Relaxed structures from a DFT study of the aqueous oxidation of the In-As bond of In(OH)2(H2O)-AsH2 (a cluster model of InAs) by H2O2 with H3O⁺; 3 further explicit waters, its parts already together, multistep oxidation

They can include metastable forms and fragments. Learned potentials proposed many of the starting structures.

The reactants' complex (1 As, 17 H, 1 In and 9 O atoms, charge +1, singlet), relaxed in B3LYP-D4 in a continuum of water:
28
pbc="F F F"
O -1.393 1.133 -0.433
In 0.322 2.067 0.582
O -0.227 1.327 2.45
O 1.754 0.399 0.221
As 1.095 4.298 -0.446
O -0.167 -1.229 2.608
O 1.026 -1.641 1.903
O -0.698 0.679 -2.952
O -2.053 -1.265 0.594
O 0.001 -2.782 -0.362
O 1.239 -1.004 -2.017
H -1.202 0.971 -1.404
H 0.248 1.785 3.161
H 1.579 -0.312 0.89
H 1.638 -0.05 -0.662
H 2.073 4.52 0.706
H -0.023 5.056 0.268
H 0.008 0.015 -2.758
H 0.665 -2.165 1.137
H -0.124 -0.202 2.566
H 1.962 -1.374 -2.547
H -1.355 0.208 -3.487
H -1.675 0.257 -0.049
H -2.976 -1.456 0.822
H -0.099 -3.739 -0.482
H -0.903 -2.424 -0.206
H 0.824 -1.766 -1.54
H -1.541 -1.306 1.438

The products' complex (1 As, 17 H, 1 In and 9 O atoms, charge +1, singlet), relaxed in B3LYP-D4 in a continuum of water:
28
pbc="F F F"
O -0.186 -1.779 -2.434
In -0.159 -0.361 -0.935
O -0.218 -1.926 0.708
O 2.129 -0.415 -0.854
As 0.942 2.48 0.678
O -0.317 1.169 0.492
O -2.43 -0.404 -0.98
O 2.455 -2.63 0.699
O -0.866 -0.216 2.694
O -0.078 1.312 -2.539
O -2.841 1.905 0.273
H 0.708 -1.88 -2.793
H 0.691 -2.295 0.812
H 2.501 0.378 -0.432
H 2.402 -1.183 -0.291
H 0.827 2.594 2.202
H -0.005 3.668 0.463
H -0.194 -0.071 3.377
H -2.797 -0.453 -1.878
H 2.963 -2.583 1.525
H 2.738 -3.454 0.27
H -0.428 -1.462 1.563
H -1.869 1.747 0.463
H -0.645 0.426 1.96
H 0.369 1.042 -3.358
H 0.379 2.119 -2.246
H -2.784 0.436 -0.569
H -3.287 1.835 1.131

An intermediate (1 As, 17 H, 1 In and 9 O atoms, charge +1, singlet), relaxed in B3LYP-D4 in a continuum of water:
28
pbc="F F F"
O -0.782 0.71 -1.186
In 0.668 1.601 0.25
O -1.294 1.864 1.548
O 2.389 0.571 -1.007
As 1.412 4.074 0.121
O 1.019 -0.054 1.577
O 1.887 -1.085 1.043
O -1.343 -0.667 2.515
O -2.11 -1.301 0.021
O 0.246 -2.53 -0.603
O 0.792 -0.876 -2.711
H -1.36 0.028 -0.747
H -1.478 1.039 2.062
H 2.555 -0.162 -0.367
H 1.982 0.116 -1.781
H -0.039 4.538 0.004
H 1.572 3.971 -1.395
H -1.193 2.573 2.203
H 1.269 -1.657 0.513
H -0.374 -0.601 2.267
H 0.64 -1.653 -2.12
H -1.395 -1.055 3.401
H -0.297 0.209 -1.891
H -3.03 -1.555 -0.152
H 0.253 -3.497 -0.535
H -0.68 -2.246 -0.405
H 0.716 -1.192 -3.624
H -2.024 -1.166 0.998

An intermediate (1 As, 17 H, 1 In and 9 O atoms, charge +1, singlet), relaxed in B3LYP-D4 in a continuum of water:
28
pbc="F F F"
O -1.932 2.064 -0.994
In -1.423 -0.21 -0.997
O -2.606 -0.41 -2.65
O 0.571 0.5 -1.584
As -1.678 -0.318 1.604
O -0.167 -0.606 2.382
O 0.538 2.783 -0.148
O -0.585 -2.343 -1.108
O 1.342 1.557 2.094
O 2.616 -0.946 -0.745
O 1.081 -2.388 0.963
H -2.105 2.416 -1.882
H -2.662 -1.345 -2.9
H 0.729 1.386 -1.164
H 1.342 -0.082 -1.3
H -2.649 -1.373 2.072
H -2.246 0.955 2.175
H 0.057 -2.478 -0.35
H 1.043 3.597 -0.289
H -1.12 2.532 -0.668
H 0.833 2.407 0.729
H -0.087 -2.523 -1.921
H 0.773 0.738 2.227
H 1.25 2.068 2.912
H 2.186 -1.555 -0.094
H 2.994 -1.522 -1.427
H 1.286 -3.177 1.484
H 0.617 -1.726 1.582

An intermediate (1 As, 17 H, 1 In and 9 O atoms, charge +1, singlet), relaxed in B3LYP-D4 in a continuum of water:
28
pbc="F F F"
O -0.106 -1.469 -0.9
In -1.046 -0.542 0.726
O -2.274 -1.533 2.037
O -2.911 -0.086 -0.55
As -0.539 2.073 0.718
O 0.031 2.506 -0.928
O -2.185 1.675 -2.419
O 0.854 -1.016 1.919
O 1.688 0.498 -1.474
O 2.801 0.726 1.121
O 1.505 -3.174 0.386
H -0.739 -1.659 -1.609
H -1.746 -1.859 2.781
H -2.679 0.528 -1.307
H -1.367 2.036 -2.005
H 0.521 2.639 1.624
H -1.672 3.045 0.852
H -3.302 -0.879 -0.95
H -1.892 1.274 -3.251
H 1.067 -4.011 0.603
H 1.183 -1.876 1.548
H 1.566 -0.362 1.701
H 1.061 -0.263 -1.346
H 2.197 0.534 -0.637
H 3.71 0.465 1.338
H 2.708 1.632 1.458
H 0.685 1.793 -1.211
H 0.88 -2.698 -0.226

An intermediate (1 As, 17 H, 1 In and 9 O atoms, charge +1, singlet), relaxed in B3LYP-D4 in a continuum of water:
28
pbc="F F F"
O 1.747 1.73 0.94
In 0.172 0.577 0.267
O 0.259 -0.515 2.281
O 0.517 -1.168 -0.811
As -2.425 1.057 0.622
O -3.41 -0.325 0.07
O 0.068 1.786 -1.675
O 2.497 -1.913 2.22
O -1.916 0.822 -3.139
O -1.89 -1.547 -1.79
O 3.863 0.108 1.049
H 1.886 2.473 0.334
H -0.499 -1.109 2.405
H -0.946 -1.529 -1.434
H 0.823 -1.864 -0.208
H -2.948 1.223 2.018
H -3.021 2.229 -0.108
H -2.892 -0.834 -0.613
H 0.881 1.729 -2.204
H 1.08 -1.096 2.327
H 2.881 -2.129 3.083
H 3.089 -1.213 1.832
H -2.75 1.271 -2.931
H -0.677 1.462 -2.268
H -2.052 -2.435 -2.139
H -1.998 -0.079 -2.738
H 3.117 0.774 1.005
H 4.544 0.519 1.602
